Relaxed structures from a DFT study of an O vacancy holding one H in amorphous Ga-Zn oxide (Ga:Zn = 2:1)

They can include metastable forms and reference structures, such as a clean host or a free molecule. Learned potentials proposed many of the starting structures, and made any amorphous part.

A periodic cell (Ga48HO95Zn24, charge +1), relaxed in r2SCAN:
168
Lattice="12.835 0 0 0 12.835 0 0 0 12.835" pbc="T T T"
Ga 9.108 8.039 0.114
O 1.172 12.811 0.078
Ga 10.996 3.129 0.349
O 3.751 8.219 0.318
O 1.468 9.959 0.284
O 6.686 2.568 0.519
O 9.295 3.66 0.45
O 2.987 5.373 0.464
O 11.604 12.098 0.59
O 8.987 0.298 0.668
Ga 1.708 1.653 0.694
O 9.382 9.85 0.705
O 10.736 7.158 0.808
O 5.608 5.88 0.897
Ga 3.329 9.919 0.855
O 3.513 1.924 1.04
H 0.213 2.25 0.96
O 0.669 6.88 1.037
Ga 0.367 11.243 1.144
Ga 3.993 6.767 1.366
Ga 7.543 1.158 1.493
O 6.162 12.823 1.553
O 8.454 7.071 1.677
Zn 1.649 5.299 1.785
O 12.118 9.777 1.879
Zn 10.703 0.402 2.002
O 10.994 2.446 2.088
Ga 6.775 6.668 2.077
Ga 0.159 8.203 2.209
Ga 10.35 10.073 2.28
O 0.118 4.362 2.374
Ga 10.104 6.978 2.617
O 5.429 7.839 2.572
O 3.763 10.44 2.587
O 1.198 11.555 2.806
O 1.569 1.737 2.873
O 8.013 2.164 2.935
Zn 5.081 11.987 2.909
Zn 3.535 2.085 2.987
Ga 12.678 2.602 3.025
O 3.196 6.164 3.017
O 9.973 11.705 3.029
Zn 9.533 3.355 3.092
O 1.64 8.55 3.249
O 4.652 3.591 3.279
O 11.873 7.218 3.301
Zn 6.562 3.311 3.418
O 9.697 8.727 3.39
O 6.69 5.405 3.484
O 10.235 5.269 3.555
O 11.982 0.811 3.729
Ga 12.183 5.447 3.657
Ga 2.254 10.228 3.67
Ga 0.905 0.221 3.788
O 4.498 0.708 3.878
Ga 4.566 5.256 3.879
Ga 5.631 9.024 3.934
O 6.218 10.768 3.988
Zn 1.989 7.125 4.499
O 12.311 3.257 4.808
O 0.781 5.629 4.806
O 7.132 8.032 4.776
Ga 10.015 11.856 4.846
Ga 8.76 8.888 4.965
O 9.565 3.055 5.121
Ga 6.867 6.22 5.191
O 6.569 2.78 5.312
O 4.381 9.065 5.257
Ga 5.345 1.335 5.368
O 2.186 10.578 5.421
O 8.629 10.691 5.414
O 1.354 0.459 5.503
Zn 11.173 1.786 5.495
O 5.064 5.958 5.487
Zn 9.914 4.889 5.613
Ga 6.915 11.343 5.6
O 11.465 11.245 5.735
O 9.516 0.56 5.787
Ga 8.164 2.001 5.847
O 6.839 0.318 5.954
Ga 0.213 4.375 6.052
O 8.154 5.517 6.262
O 2.519 7.176 6.339
Ga 3.943 10.582 6.294
O 3.998 2.206 6.362
O 9.668 8.294 6.402
O 4.247 12.411 6.382
Ga 2.844 0.763 6.507
Zn 4.397 7.568 6.482
O 11.524 5.401 6.609
O 12.632 8.516 6.558
Zn 0.065 12.306 6.6
Zn 11.073 9.665 6.787
Zn 1.44 9.375 6.894
O 5.966 10.616 7.055
O 1.597 4.053 7.184
O 11.821 1.008 7.269
Ga 12.087 7.009 7.411
Ga 2.168 5.809 7.516
Zn 9.954 0.008 7.632
O 8.184 2.821 7.666
O 3.037 10.107 7.848
Zn 4.826 3.042 7.914
Ga 7.645 4.614 7.861
Zn 9.111 7.31 7.888
O 5.681 7.53 7.897
Zn 5.812 12.458 7.917
O 1.956 0.583 8.122
O 0.5 11.054 8.061
O 5.861 4.607 8.281
O 0.676 6.463 8.447
Zn 6.093 9.304 8.491
O 10.439 10.993 8.471
Zn 1.815 2.583 8.635
O 10.905 7.732 8.639
O 7.969 12.533 8.585
O 5.974 1.485 8.732
Ga 2.297 11.638 8.718
O 3.263 6.002 8.919
O 8.35 5.965 8.92
Ga 5.074 6.145 8.953
Ga 11.81 1.439 9.074
Ga 7.875 1.574 9.071
O 9.99 1.281 9.212
O 4.212 12.255 9.281
O 3.551 2.635 9.399
Ga 12.07 11.115 9.402
O 0.056 2.833 9.515
O 7.813 9.635 9.547
Ga 8.826 11.16 9.514
Ga 4.503 1.157 9.906
Ga 1.37 6.643 10.148
O 12.33 12.776 10.202
Ga 11.301 8.087 10.369
O 5.219 9.408 10.358
O 2.055 11.061 10.46
O 12.3 9.698 10.599
Zn 8.22 6.562 10.739
O 2.198 8.172 10.683
Zn 4.027 10.965 10.722
O 1.6 4.953 10.781
O 5.169 6.509 10.763
O 8.079 2.006 10.873
Ga 0.319 3.62 11.145
O 12.55 6.961 11.101
O 9.625 11.787 11.072
Zn 9.686 0.941 11.182
O 9.753 7.736 11.21
Zn 4.071 8.036 11.22
Ga 6.881 9.426 11.2
Ga 1.258 9.641 11.265
O 7.433 4.927 11.493
O 5.057 0.858 11.606
O 4.691 3.785 11.786
O 11.361 1.813 11.899
Ga 2.917 4.233 11.866
Ga 12.389 0.262 12.048
O 1.767 2.756 11.968
Ga 5.745 5.316 12.001
O 7.391 7.92 12.088
O 7.162 11.003 12.097
Ga 7.95 3.313 12.152
O 12.026 4.468 12.367
O 4.195 11.023 12.597
Ga 8.849 11.434 12.715
Zn 5.702 12.15 12.668
Ga 4.958 2.219 12.809
Ga 12.137 6.32 12.779

A periodic cell (Ga48HO95Zn24, charge +1), relaxed in HSE06:
168
Lattice="12.835 0 0 0 12.835 0 0 0 12.835" pbc="T T T"
Ga 9.11 8.044 0.114
O 1.174 12.819 0.076
Ga 10.994 3.129 0.337
O 3.749 8.23 0.329
O 1.465 9.972 0.271
O 9.301 3.663 0.413
O 6.688 2.553 0.496
O 2.993 5.389 0.479
O 11.616 12.103 0.586
O 8.975 0.282 0.698
Ga 1.716 1.65 0.695
O 9.384 9.852 0.707
O 10.724 7.141 0.805
Ga 3.322 9.931 0.846
O 5.612 5.899 0.895
O 3.517 1.93 1.039
H 0.204 2.237 0.96
O 0.652 6.883 1.035
Ga 0.362 11.24 1.139
Ga 4.001 6.781 1.372
Ga 7.535 1.159 1.493
O 6.155 12.83 1.559
O 8.452 7.085 1.681
Zn 1.648 5.325 1.794
O 12.112 9.77 1.867
Zn 10.697 0.397 1.995
O 10.993 2.452 2.075
Ga 6.777 6.679 2.076
Ga 0.147 8.2 2.209
Ga 10.35 10.068 2.282
O 0.121 4.363 2.366
Ga 10.101 6.976 2.612
O 5.441 7.851 2.576
O 3.731 10.461 2.574
O 1.169 11.557 2.807
O 1.567 1.74 2.866
O 8.005 2.188 2.913
Zn 5.079 11.985 2.917
Zn 3.543 2.086 2.983
Ga 12.677 2.606 3.01
O 3.212 6.179 3.021
O 9.995 11.696 3.041
Zn 9.542 3.347 3.098
O 4.647 3.598 3.301
O 11.865 7.21 3.289
O 1.619 8.553 3.253
Zn 6.56 3.324 3.423
O 9.703 8.724 3.393
O 6.688 5.415 3.478
O 10.234 5.272 3.556
Ga 12.176 5.441 3.643
O 11.983 0.83 3.724
Ga 2.232 10.232 3.654
Ga 0.897 0.232 3.776
O 4.5 0.712 3.885
Ga 4.569 5.266 3.881
Ga 5.648 9.014 3.952
O 6.206 10.762 3.998
Zn 1.981 7.127 4.503
O 12.313 3.268 4.795
O 0.771 5.629 4.787
O 7.147 8.024 4.775
Ga 10.003 11.855 4.852
Ga 8.767 8.891 4.964
O 9.57 3.052 5.126
Ga 6.878 6.217 5.185
O 6.585 2.766 5.304
O 4.406 9.056 5.274
Ga 5.355 1.338 5.363
O 2.196 10.552 5.407
O 8.616 10.692 5.396
O 1.367 0.432 5.486
Zn 11.178 1.79 5.488
O 5.083 5.955 5.482
Zn 9.92 4.888 5.612
Ga 6.905 11.339 5.606
O 9.51 0.561 5.788
O 11.448 11.256 5.751
Ga 8.172 2.003 5.856
O 6.83 0.31 5.959
Ga 0.217 4.382 6.035
O 8.155 5.51 6.26
O 2.53 7.14 6.334
Ga 3.937 10.567 6.289
O 4.01 2.184 6.368
O 9.657 8.31 6.411
O 4.244 12.387 6.371
Ga 2.854 0.745 6.487
Zn 4.4 7.55 6.486
O 11.536 5.402 6.607
O 12.63 8.511 6.577
Zn 0.06 12.321 6.603
Zn 11.074 9.664 6.785
Zn 1.422 9.403 6.894
O 5.974 10.616 7.065
O 1.591 4.054 7.172
O 11.826 1.023 7.27
Ga 12.097 7.001 7.421
Ga 2.17 5.798 7.522
Zn 9.959 0.017 7.637
O 8.174 2.821 7.668
O 3.028 10.115 7.843
Zn 4.831 3.032 7.926
Ga 7.645 4.617 7.862
Zn 9.124 7.309 7.897
O 5.67 7.526 7.918
Zn 5.792 12.46 7.902
O 1.96 0.577 8.097
O 0.496 11.064 8.061
O 5.863 4.607 8.28
O 0.685 6.459 8.452
Zn 6.095 9.3 8.5
O 10.442 11.001 8.489
Zn 1.82 2.573 8.62
O 10.913 7.713 8.646
O 7.992 12.545 8.585
O 5.973 1.472 8.738
Ga 2.297 11.642 8.712
O 3.265 5.985 8.918
O 8.358 5.955 8.919
Ga 5.071 6.136 8.962
Ga 11.819 1.445 9.075
Ga 7.868 1.571 9.067
O 10.006 1.302 9.203
O 4.204 12.257 9.279
O 3.552 2.617 9.396
Ga 12.074 11.119 9.406
O 0.072 2.825 9.53
Ga 8.828 11.17 9.518
O 7.811 9.653 9.559
Ga 4.503 1.148 9.907
Ga 1.369 6.644 10.152
O 12.324 12.777 10.206
Ga 11.304 8.083 10.371
O 5.223 9.404 10.37
O 2.049 11.053 10.445
O 12.303 9.693 10.588
Zn 8.24 6.541 10.747
O 2.196 8.168 10.69
Zn 4.02 10.956 10.71
O 1.607 4.964 10.8
O 5.155 6.495 10.77
O 8.085 2.007 10.858
Ga 0.331 3.629 11.148
O 12.551 6.962 11.103
O 9.604 11.798 11.081
Zn 9.697 0.945 11.156
O 9.764 7.729 11.216
Zn 4.072 8.031 11.231
Ga 6.883 9.431 11.206
Ga 1.256 9.639 11.258
O 7.422 4.92 11.494
O 5.051 0.857 11.606
O 4.682 3.791 11.805
O 11.36 1.807 11.902
Ga 2.914 4.248 11.892
O 1.766 2.777 11.992
Ga 5.742 5.315 12.008
Ga 12.396 0.27 12.05
Ga 7.949 3.306 12.139
O 7.406 7.925 12.079
O 7.158 10.994 12.118
O 12.027 4.468 12.36
O 4.19 11.022 12.584
Ga 8.839 11.436 12.723
Zn 5.694 12.146 12.679
Ga 4.956 2.217 12.801
Ga 12.129 6.317 12.775
